Relaxed surfaces of SrLaNb2O3N3 (P1)

Miller indices refer to the conventional cell with roughly a = 5.7 Å, b = 5.8 Å, c = 8.1 Å, alpha = 90.3°, beta = 90.2°, gamma = 90.4°. A slab's termination, or an adsorbate's site, needn't be the most stable one. Unless it was free, the lattice is the bulk crystal's, which may come from another functional.

A (001) slab (4 La, 12 N, 8 Nb, 12 O and 4 Sr atoms), relaxed in r2SCAN with the first 18 atoms held:
40
Lattice="5.7509 0 0 -0.0403 5.7743 0 0 0 29.9607" pbc="T T F"
La 5.722 0.132 11.869
O 0.32 2.669 11.891
La 2.75 3.019 11.854
N 2.405 5.52 11.926
N 4.104 1.492 13.615
N 4.407 4.346 13.656
Nb 2.843 0.04 13.803
Nb 5.563 2.909 13.892
O 1.531 3.885 14.03
O 1.154 1.06 14.071
Sr 2.745 2.825 15.89
O 5.444 2.788 15.928
N 2.953 5.579 15.948
Sr 5.66 5.688 15.909
O 1.151 1.026 17.845
O 1.53 3.861 17.82
Nb 2.815 5.754 17.835
Nb 5.538 2.864 17.945
N 2.906 5.643 7.839
O 5.537 2.773 7.858
Sr 2.859 2.884 7.952
Sr 5.628 5.769 7.979
Nb 2.872 0.009 9.709
O 1.123 1.032 9.794
Nb 5.579 2.892 9.793
O 1.618 3.867 9.753
N 4.093 1.532 10.062
N 4.456 4.395 10.062
N 4.117 1.428 18.257
N 4.376 4.284 18.263
La 5.645 0.052 20.026
O 0.297 2.671 19.98
La 2.757 2.897 20.024
N 2.397 5.516 20.009
N 4.153 1.36 21.661
N 4.312 4.2 21.701
Nb 2.713 5.73 21.793
Nb 5.576 2.849 21.871
O 1.196 1.07 22.092
O 1.448 3.922 22.133

A (100) slab (4 La, 12 N, 8 Nb, 12 O and 4 Sr atoms), relaxed in r2SCAN with the first 16 atoms held:
40
Lattice="5.7745 0 0 -0.0431 8.0701 0 0 0 26.7534" pbc="T T F"
O 2.836 0.001 11.731
Nb 2.911 2.018 11.832
Nb 2.914 6.036 11.844
La 0.135 4.012 11.977
Sr 5.691 8.052 11.967
O 2.669 4.032 12.344
O 1.064 1.914 13.183
O 1.055 6.21 13.174
O 3.897 1.888 13.581
O 3.877 6.168 13.571
N 5.506 4.061 14.449
La 3.003 3.988 14.777
Sr 2.809 8.024 14.783
Nb 0.005 1.899 14.88
Nb 0.023 5.936 14.855
N 5.605 0.011 15.011
O 3.934 2.125 8.141
O 3.892 6.077 8.151
N 0.247 4.13 8.677
La 2.745 4.072 8.919
Sr 2.775 0.019 9.018
N 0.11 0.08 9.038
Nb 5.531 5.943 9.148
Nb 5.547 1.976 9.165
N 1.635 2.265 10.369
N 1.608 5.914 10.388
N 4.538 2.2 10.819
N 4.499 5.731 10.793
N 1.646 2.243 16.016
N 1.645 5.758 16.004
N 4.487 2.235 16.545
N 4.489 5.866 16.558
Nb 2.686 2.025 17.547
Nb 2.685 5.97 17.549
O 2.894 8.065 17.641
La 5.657 4.01 17.746
Sr 5.637 8.037 17.693
O 3.076 4.035 18.102
O 1.145 2.054 18.685
O 1.124 6.018 18.664

A (1-10) slab (6 La, 18 N, 12 Nb, 18 O and 6 Sr atoms), relaxed in r2SCAN with the first 24 atoms held:
60
Lattice="8.0702 0 0 0.0487 8.1211 0 0 0 27.8534" pbc="T T F"
La 4.06 3.931 11.909
La 4.069 8.046 11.855
Sr 8.057 0.042 11.981
Sr 0.031 4.077 12.041
O 1.957 2.43 12.11
O 6.253 2.427 12.094
N 2.367 5.936 12.104
N 5.859 5.926 12.097
N 2.306 0.047 13.913
N 5.785 0.047 13.889
N 4.111 2.466 13.94
Nb 6.099 6.133 13.929
Nb 2.082 6.159 13.937
O 0.066 6.291 13.927
Nb 5.985 1.965 14.013
Nb 1.947 1.976 14.058
N 0.06 2.014 14.282
O 1.946 4.225 14.475
O 6.226 4.23 14.466
O 4.097 5.959 14.463
La 4.051 4.002 15.944
La 4.09 8.008 15.998
Sr 0.013 0.033 16.13
Sr 8.088 4.119 16.07
N 2.175 1.576 7.992
N 5.938 1.577 7.986
O 2.013 6.542 8.012
O 6.192 6.52 8.002
La 4.084 7.92 7.965
Sr 8.087 4.089 8.189
Sr 0.06 8.104 8.213
Nb 2.084 2.037 9.736
Nb 6.023 2.029 9.73
N 2.134 4.09 9.839
N 6.001 4.093 9.832
O 0.022 2.12 9.854
Nb 2.05 5.992 9.873
Nb 6.061 5.991 9.859
N 4.097 6.522 9.932
N 0.061 6.123 10.131
O 4.059 1.906 10.356
O 1.947 0.147 10.484
O 6.141 0.142 10.468
N 5.758 1.815 16.283
N 2.406 1.858 16.27
O 2.027 6.55 16.359
O 6.164 6.559 16.352
O 0.042 2.098 17.895
Nb 6.1 2.14 18.033
Nb 2.05 2.163 18.026
N 2.168 4.16 17.993
N 5.998 4.156 17.968
Nb 6.155 6.022 18.159
Nb 1.965 6.052 18.176
N 0.066 6.199 18.491
N 4.14 6.432 18.56
O 4.07 2.07 18.697
O 2.078 0.281 18.851
O 6.081 0.327 18.926
La 4.069 0.146 19.919

A (010) slab (8 La, 24 N, 16 Nb, 24 O and 8 Sr atoms), relaxed in r2SCAN with the first 32 atoms held:
80
Lattice="9.895 0 0 -3.2394 9.3806 0 0 0 27.2001" pbc="T T F"
O 6.452 2.069 11.919
O -0.116 6.76 11.919
O 0.194 0.226 12.06
Nb 8.39 1.317 12.146
Sr 1.787 2.406 12.097
O 3.522 4.916 12.06
Nb 1.823 6.007 12.146
Sr 5.115 7.096 12.097
Nb 5.114 3.641 12.171
Nb -1.453 8.332 12.171
La 5.077 0.065 12.269
La -1.49 4.755 12.269
O 4.011 2.316 13.146
O 0.921 4.51 13.144
O 7.339 7.006 13.146
O 4.249 9.2 13.144
N 8.825 2.415 13.594
N 5.982 4.443 13.606
N 2.258 7.105 13.594
N -0.585 9.133 13.606
N 5.229 0.381 14.771
N -1.339 5.071 14.771
N 1.632 2.26 14.852
N 4.959 6.951 14.852
Sr 0.097 0.03 14.96
Nb 0.173 3.464 15.036
Sr 3.425 4.72 14.96
Nb 3.501 8.155 15.036
Nb 3.469 1.141 15.075
Nb 6.797 5.831 15.075
La 6.709 2.364 15.157
La 0.141 7.055 15.157
N 5.886 4.339 8.112
N 2.211 6.96 8.114
Sr 3.45 4.804 8.563
N 1.597 2.199 8.685
N 4.981 0.478 8.805
N -1.127 4.831 8.807
Nb 6.55 5.656 9.199
N 4.993 6.984 9.204
Nb 3.249 8.016 9.189
Nb 3.34 1.289 9.363
La 6.527 2.398 9.383
Nb 0.185 3.55 9.361
La 0.161 6.936 9.381
Sr 6.665 9.331 9.423
O 7.658 0.326 10.187
O -2.152 7.329 10.168
O 4.135 2.753 10.294
O 1.291 4.792 10.295
N 2.762 0.089 10.721
N -0.758 2.612 10.726
N 6.292 4.628 10.831
N 2.36 7.429 10.828
O 7.738 0.209 15.954
O -2.302 7.377 15.984
O 4.279 2.789 16.084
O 1.295 4.927 16.057
N -0.878 2.726 16.462
N -0.271 9.364 16.481
N 6.301 4.814 16.712
N 2.57 7.467 16.694
O 6.422 2.215 17.647
Nb 1.839 5.794 17.631
O 0.084 6.747 17.638
Nb 4.956 3.557 17.657
O 3.726 5.143 17.741
Sr 5.285 7.301 17.761
O 0.243 0.22 17.888
Nb 8.45 1.348 18.01
Nb -1.383 8.359 18.035
La 5.073 0.161 18.151
La -1.355 4.758 18.163
O 4.094 9.278 18.749
O 7.526 6.828 18.776
O 4.127 2.638 19.014
O 1.211 4.698 18.983
N 8.909 2.58 19.238
N -0.363 9.213 19.247
Sr 1.623 2.167 19.267
